Relaxed structures from a DFT study of PH3 adsorbed on a free monolayer of MoS2, with one top S in 16 missing

They can include metastable forms and reference structures, such as a clean host or a free molecule. Learned potentials proposed many of the starting structures, and made any amorphous part.

A slab (H3Mo16PS31), relaxed in r2SCAN+rVV10 with the first atom held:
51
Lattice="12.6927 0 0 -6.3464 10.9922 0 0 0 20" pbc="T T F"
S 1.587 0.916 5.052
S 6.331 9.178 5.002
S 4.748 0.936 5.101
S 7.914 0.936 5.102
S 11.075 0.915 5.054
S -0.016 3.678 5.078
S 3.167 3.676 5.091
S 6.332 3.677 5.102
S 9.495 3.676 5.092
S -1.605 6.431 5.078
S 1.573 6.43 5.077
S 4.767 6.425 5.053
S 7.894 6.426 5.054
S -3.196 9.2 5.051
S -0.015 9.188 5.091
S 3.165 9.2 5.053
Mo -0.014 1.817 6.609
Mo 3.152 1.839 6.644
Mo 9.51 1.839 6.646
Mo -1.607 4.595 6.635
Mo 1.576 4.595 6.634
Mo 4.751 4.607 6.645
Mo 7.911 4.608 6.646
Mo -3.216 7.363 6.609
Mo -0.016 7.351 6.634
Mo 3.184 7.361 6.608
Mo 6.329 7.402 6.57
Mo -4.822 10.066 6.569
Mo -1.614 10.094 6.644
Mo 1.583 10.095 6.645
Mo 4.793 10.065 6.57
Mo 6.331 1.849 6.661
S 1.527 0.86 8.162
S 4.733 0.927 8.209
S 7.928 0.927 8.21
S 11.137 0.861 8.164
S -0.015 3.659 8.174
S 3.154 3.683 8.197
S 6.331 3.694 8.21
S 9.508 3.684 8.198
S -1.622 6.442 8.174
S 1.59 6.44 8.173
S 4.782 6.504 8.163
S 7.878 6.506 8.163
S -3.274 9.176 8.162
S -0.016 9.173 8.197
S 3.241 9.173 8.163
H 6.059 7.871 10.743
P 6.398 9.25 10.757
H 5.04 9.663 10.756
H 6.494 9.293 12.173

A slab (H3Mo16PS31), relaxed in r2SCAN+rVV10 with the first atom held:
51
Lattice="12.6927 0 0 -6.3464 10.9922 0 0 0 20" pbc="T T F"
S 1.587 0.916 5.052
S 6.331 9.177 5.004
S 4.748 0.935 5.102
S 7.914 0.936 5.102
S 11.076 0.914 5.055
S -0.015 3.677 5.08
S 3.168 3.677 5.092
S 6.331 3.677 5.103
S 9.495 3.675 5.093
S -1.604 6.43 5.079
S 1.573 6.43 5.079
S 4.768 6.425 5.055
S 7.894 6.425 5.055
S -3.196 9.2 5.053
S -0.016 9.188 5.092
S 3.164 9.199 5.054
Mo -0.014 1.816 6.611
Mo 3.152 1.839 6.645
Mo 9.51 1.837 6.647
Mo -1.606 4.594 6.636
Mo 1.576 4.594 6.636
Mo 4.752 4.608 6.647
Mo 7.911 4.606 6.646
Mo -3.215 7.361 6.609
Mo -0.016 7.35 6.635
Mo 3.184 7.36 6.61
Mo 6.331 7.402 6.573
Mo -4.822 10.067 6.57
Mo -1.615 10.094 6.646
Mo 1.582 10.094 6.645
Mo 4.792 10.063 6.571
Mo 6.331 1.849 6.662
S 1.528 0.86 8.163
S 4.733 0.927 8.21
S 7.928 0.926 8.21
S 11.137 0.858 8.165
S -0.015 3.657 8.176
S 3.154 3.683 8.199
S 6.331 3.693 8.211
S 9.508 3.682 8.199
S -1.622 6.44 8.175
S 1.59 6.44 8.175
S 4.783 6.506 8.167
S 7.88 6.503 8.163
S -3.275 9.175 8.164
S -0.016 9.173 8.198
S 3.239 9.174 8.163
H 4.984 9.049 10.74
H 6.638 7.82 10.799
P 6.393 9.217 10.764
H 6.434 9.341 12.178

A slab (H3Mo16PS31), relaxed in r2SCAN+rVV10 with the first atom held:
51
Lattice="12.6927 0 0 -6.3464 10.9922 0 0 0 20" pbc="T T F"
S 1.587 0.916 5.052
S 11.074 0.917 5.05
S 4.766 6.423 5.049
S 7.895 6.424 5.049
S 3.164 9.2 5.05
S 6.331 9.178 4.994
S 4.747 0.936 5.101
S 7.913 0.935 5.1
S -0.015 3.679 5.076
S 3.167 3.675 5.091
S 6.33 3.677 5.1
S 9.494 3.676 5.089
S -1.604 6.43 5.075
S 1.573 6.43 5.076
S -3.196 9.2 5.05
S -0.015 9.188 5.09
Mo -0.016 1.818 6.606
Mo 3.152 1.838 6.646
Mo 9.508 1.839 6.643
Mo -1.607 4.595 6.632
Mo 1.576 4.595 6.633
Mo 4.75 4.607 6.644
Mo 7.91 4.608 6.643
Mo -3.216 7.361 6.605
Mo -0.015 7.351 6.633
Mo 3.186 7.361 6.606
Mo 6.331 7.402 6.564
Mo -4.826 10.064 6.566
Mo -1.614 10.094 6.643
Mo 1.583 10.094 6.644
Mo 4.794 10.065 6.564
Mo 6.33 1.849 6.66
S 1.522 0.858 8.162
S 4.733 0.926 8.209
S 7.929 0.927 8.208
S 11.136 0.861 8.159
S -0.016 3.659 8.172
S 3.154 3.684 8.197
S 6.331 3.695 8.208
S 9.507 3.684 8.196
S -1.622 6.441 8.171
S 1.591 6.441 8.172
S 4.786 6.506 8.159
S 7.875 6.507 8.159
S -3.274 9.173 8.159
S -0.015 9.173 8.196
S 3.246 9.175 8.161
P 6.376 9.183 10.747
H -5.049 9.748 11.045
H 5.684 10.391 11.024
H 6.198 8.685 12.064

A slab (H3Mo16PS31), relaxed in r2SCAN+rVV10 with the first atom held:
51
Lattice="12.6927 0 0 -6.3464 10.9922 0 0 0 20" pbc="T T F"
S 1.587 0.916 5.052
S 4.749 0.914 5.088
S 7.921 0.914 5.089
S 11.084 0.914 5.053
S -0.011 3.661 5.095
S 3.174 3.664 5.11
S 6.335 3.669 5.12
S 9.497 3.664 5.109
S -1.613 6.402 5.105
S 1.591 6.403 5.106
S -3.186 9.134 5.077
S -0.011 9.141 5.07
S 3.163 9.133 5.078
S 4.791 6.427 5.188
S 7.879 6.427 5.187
S 6.335 9.096 5.181
Mo -0.011 1.808 6.631
Mo 3.153 1.815 6.648
Mo 9.518 1.815 6.648
Mo -0.011 7.319 6.645
Mo -4.778 10.115 6.593
Mo -1.589 10.066 6.625
Mo 1.566 10.066 6.626
Mo 4.755 10.113 6.595
Mo 6.335 1.822 6.653
Mo -1.597 4.569 6.656
Mo 1.575 4.568 6.656
Mo 4.749 4.554 6.691
Mo 7.922 4.554 6.69
Mo -3.183 7.318 6.677
Mo 3.161 7.318 6.679
Mo 6.336 7.327 6.84
S 1.539 0.879 8.203
S 4.746 0.893 8.194
S 7.925 0.894 8.194
S 11.132 0.879 8.203
S -0.011 3.639 8.198
S 3.141 3.627 8.219
S 6.336 3.625 8.238
S 9.53 3.627 8.218
S -1.581 6.402 8.213
S 1.558 6.402 8.214
S -3.191 9.187 8.168
S -0.012 9.155 8.191
S 3.167 9.187 8.17
S 4.675 6.345 8.276
S 7.997 6.345 8.274
P 6.334 8.541 9.106
H 5.262 9.332 9.546
H -5.3 9.353 9.541
H 6.344 7.585 10.149
